Relaxed point defects in Sc3HfC2 (R-3m)

Each is one defect in a periodic cell, named by the atoms that it adds and removes. Nearby atoms may have rearranged, and its site needn't be the most stable one. Unless it was free, the lattice is the bulk crystal's, which may come from another functional.

O in place of one C atom (C35Hf18OSc54, net moment 0.1 μB), relaxed in r2SCAN:
108
Lattice="4.9741 8.6154 0 4.9741 -8.6154 0 0 15.3164 -21.693" pbc="T T T"
Sc 3.316 9.568 -21.677
Sc 6.632 9.568 -21.677
Sc 1.654 12.447 -21.677
Sc 8.294 12.447 -21.677
Sc 3.312 15.319 -21.677
Sc 6.636 15.319 -21.677
Sc 4.974 18.188 -21.681
Sc 4.974 4.781 -18.801
Sc 3.311 7.661 -18.801
Sc 6.637 7.661 -18.801
Sc 1.65 10.525 -18.817
Sc 4.974 10.533 -18.823
Sc 8.298 10.525 -18.817
Sc 3.319 13.401 -18.823
Sc 6.63 13.401 -18.823
Sc 4.974 16.283 -18.817
O 4.974 6.701 -17.684
C 3.329 9.55 -17.642
C 6.619 9.55 -17.642
C 4.974 12.445 -17.645
C 1.645 12.468 -17.642
C 8.304 12.468 -17.642
C 3.289 15.316 -17.642
C 6.659 15.316 -17.642
C 4.974 18.188 -17.642
Hf 1.658 8.616 -16.271
Hf 0 11.487 -16.271
Hf 3.319 11.489 -16.277
Hf 6.629 11.489 -16.277
Hf 4.974 14.355 -16.277
Hf 3.316 17.231 -16.271
Hf 4.974 8.674 -16.236
Hf 1.708 14.33 -16.236
Hf 8.24 14.33 -16.236
C 4.974 4.798 -14.935
C 3.327 7.652 -14.935
C 6.622 7.652 -14.935
C 1.658 10.53 -14.913
C 4.974 10.52 -14.924
C 8.29 10.53 -14.913
C 3.307 13.407 -14.924
C 6.641 13.407 -14.924
C 4.974 16.274 -14.913
Sc 4.974 6.701 -13.742
Sc 3.311 9.575 -13.731
Sc 6.638 9.575 -13.731
Sc 1.658 12.438 -13.731
Sc 4.974 12.445 -13.734
Sc 8.291 12.438 -13.731
Sc 3.321 15.32 -13.731
Sc 6.627 15.32 -13.731
Sc 4.974 18.188 -13.733
Sc 3.317 1.914 -10.848
Sc 4.974 4.787 -10.844
Sc 0 7.66 -10.848
Sc 3.316 7.658 -10.844
Sc 6.632 7.658 -10.844
Sc 1.657 10.529 -10.848
Sc 4.974 10.531 -10.849
Sc 3.317 13.402 -10.849
Sc 6.632 13.402 -10.849
Sc 4.974 -2.872 -7.961
Sc 3.316 0 -7.961
Sc 6.632 0 -7.961
Sc 1.658 2.872 -7.961
Sc 4.974 2.871 -7.96
Sc 8.29 2.872 -7.961
Sc 3.316 5.744 -7.961
Sc 6.632 5.744 -7.961
Sc 4.974 8.616 -7.96
C 4.974 -0.957 -6.784
C 3.316 1.914 -6.784
C 6.632 1.914 -6.784
C 1.658 4.786 -6.784
C 4.974 4.786 -6.784
C 8.29 4.786 -6.784
C 3.316 7.658 -6.784
C 6.632 7.658 -6.784
C 4.974 10.53 -6.784
Hf 4.974 -4.786 -5.42
Hf 3.316 -1.915 -5.42
Hf 6.632 -1.915 -5.42
Hf 1.658 0.957 -5.419
Hf 4.974 0.957 -5.419
Hf 8.29 0.957 -5.419
Hf 3.316 3.829 -5.419
Hf 6.632 3.829 -5.419
Hf 4.974 6.701 -5.419
C 4.974 -2.872 -4.054
C 3.316 0 -4.055
C 6.632 0 -4.055
C 1.658 2.872 -4.055
C 4.974 2.872 -4.053
C 8.29 2.872 -4.055
C 3.316 5.743 -4.055
C 6.632 5.743 -4.055
C 4.974 8.615 -4.051
Sc 4.974 -0.957 -2.878
Sc 3.315 1.914 -2.877
Sc 6.633 1.914 -2.877
Sc 1.659 4.786 -2.878
Sc 4.974 4.787 -2.877
Sc 8.289 4.786 -2.878
Sc 3.313 7.656 -2.878
Sc 6.635 7.656 -2.878
Sc 4.974 10.533 -2.878
Sc 4.974 -2.872 -0.002
Sc 4.974 8.616 -0.02
